Relaxed surfaces of MgZrHf2N4 (I4/mmm)

Miller indices refer to the conventional cell with roughly a = 4.5 Å, c = 9.0 Å. A slab's termination, or an adsorbate's site, needn't be the most stable one. Unless it was free, the lattice is the bulk crystal's, which may come from another functional.

A (001) slab (6 Hf, 3 Mg, 12 N and 3 Zr atoms), relaxed in r2SCAN with the first 8 atoms held:
24
Lattice="4.4942 0 0 0 4.4942 0 0 0 26.3342" pbc="T T F"
N 2.247 2.247 12.013
N 0 0 12.116
Hf 2.247 0 12.065
Hf 0 2.247 12.065
Mg 0 0 14.321
N 2.247 0 14.321
N 0 2.247 14.321
Zr 2.247 2.247 14.321
N 0 0 7.441
N 2.247 2.247 7.566
Hf 2.247 0 7.689
Hf 0 2.247 7.689
Zr 0 0 9.794
N 2.247 0 9.804
N 0 2.247 9.804
Mg 2.247 2.247 9.837
N 0 0 16.614
Hf 2.247 0 16.571
Hf 0 2.247 16.571
N 2.247 2.247 16.615
Zr 0 0 18.804
N 2.247 0 18.807
N 0 2.247 18.807
Mg 2.247 2.247 18.811

A (100) slab (10 Hf, 5 Mg, 20 N and 5 Zr atoms), relaxed in r2SCAN:
40
Lattice="4.4942 0 0 0 9.026 0 0 0 23.9884" pbc="T T F"
Mg 0 0 7.52
N 2.247 0 7.499
N 0 2.243 7.503
N 2.247 4.513 7.453
N 0 6.783 7.503
Hf 2.247 2.222 7.602
Zr 0 4.513 7.598
Hf 2.247 6.804 7.602
N 2.247 2.317 9.707
N 0 4.513 9.696
N 2.247 6.709 9.707
N 0 0 9.769
Zr 2.247 0 9.784
Hf 0 2.218 9.785
Mg 2.247 4.513 9.765
Hf 0 6.808 9.785
Mg 0 0 11.994
N 2.247 0 11.994
N 0 2.189 11.994
Hf 2.247 2.255 11.994
Zr 0 4.513 11.994
N 2.247 4.513 11.994
N 0 6.837 11.994
Hf 2.247 6.771 11.994
N 0 0 14.219
Zr 2.247 0 14.204
Hf 0 2.218 14.203
Mg 2.247 4.513 14.223
Hf 0 6.808 14.203
N 2.247 2.317 14.282
N 0 4.513 14.293
N 2.247 6.709 14.282
Hf 2.247 2.222 16.386
Zr 0 4.513 16.39
Hf 2.247 6.804 16.386
Mg 0 0 16.469
N 2.247 0 16.489
N 0 2.243 16.486
N 2.247 4.513 16.535
N 0 6.783 16.486
